Relaxed crystal structures

CuSbAs2 (I-42d), relaxed in HSE06+D3:
{"group": "I-42d", "cell": {"a": 5.691, "c": 11.414}, "sites": [["Cu", "4a", 0, 0, 0], ["Sb", "4b", 0, 0, 0.5], ["As", "8d", 0.2123, 0.25, 0.125]]}

CuBSe2 (I-42d), relaxed in HSE06+D3:
{"group": "I-42d", "cell": {"a": 5.255, "c": 9.452}, "sites": [["Cu", "4a", 0, 0, 0], ["B", "4b", 0, 0, 0.5], ["Se", "8d", 0.3, 0.25, 0.125]]}

Cu2SeBr (I-42d), relaxed in HSE06+D3:
{"group": "I-42d", "cell": {"a": 5.684, "c": 10.47}, "sites": [["Cu", "8d", 0.2267, 0.25, 0.125], ["Se", "4a", 0, 0, 0], ["Br", "4b", 0, 0, 0.5]]}

CuAlSe2 (I-42d), relaxed in HSE06+D3:
{"group": "I-42d", "cell": {"a": 5.551, "c": 10.895}, "sites": [["Cu", "4a", 0, 0, 0], ["Al", "4b", 0, 0, 0.5], ["Se", "8d", 0.2547, 0.25, 0.125]]}

CuGaS2 (I-42d), relaxed in HSE06+D3:
{"group": "I-42d", "cell": {"a": 5.291, "c": 10.404}, "sites": [["Cu", "4a", 0, 0, 0], ["Ga", "4b", 0, 0, 0.5], ["S", "8d", 0.2531, 0.25, 0.125]]}

Cu2SBr (I-42d), relaxed in HSE06+D3:
{"group": "I-42d", "cell": {"a": 5.564, "c": 10.142}, "sites": [["Cu", "8d", 0.2042, 0.25, 0.125], ["S", "4a", 0, 0, 0], ["Br", "4b", 0, 0, 0.5]]}

Cu2SeCl (I-42d), relaxed in HSE06+D3:
{"group": "I-42d", "cell": {"a": 5.574, "c": 10.189}, "sites": [["Cu", "8d", 0.2429, 0.25, 0.125], ["Se", "4a", 0, 0, 0], ["Cl", "4b", 0, 0, 0.5]]}

CuHgSe2 (I-42d), relaxed in HSE06+D3:
{"group": "I-42d", "cell": {"a": 5.766, "c": 11.195}, "sites": [["Cu", "4a", 0, 0, 0], ["Hg", "4b", 0, 0, 0.5], ["Se", "8d", 0.2105, 0.25, 0.125]]}
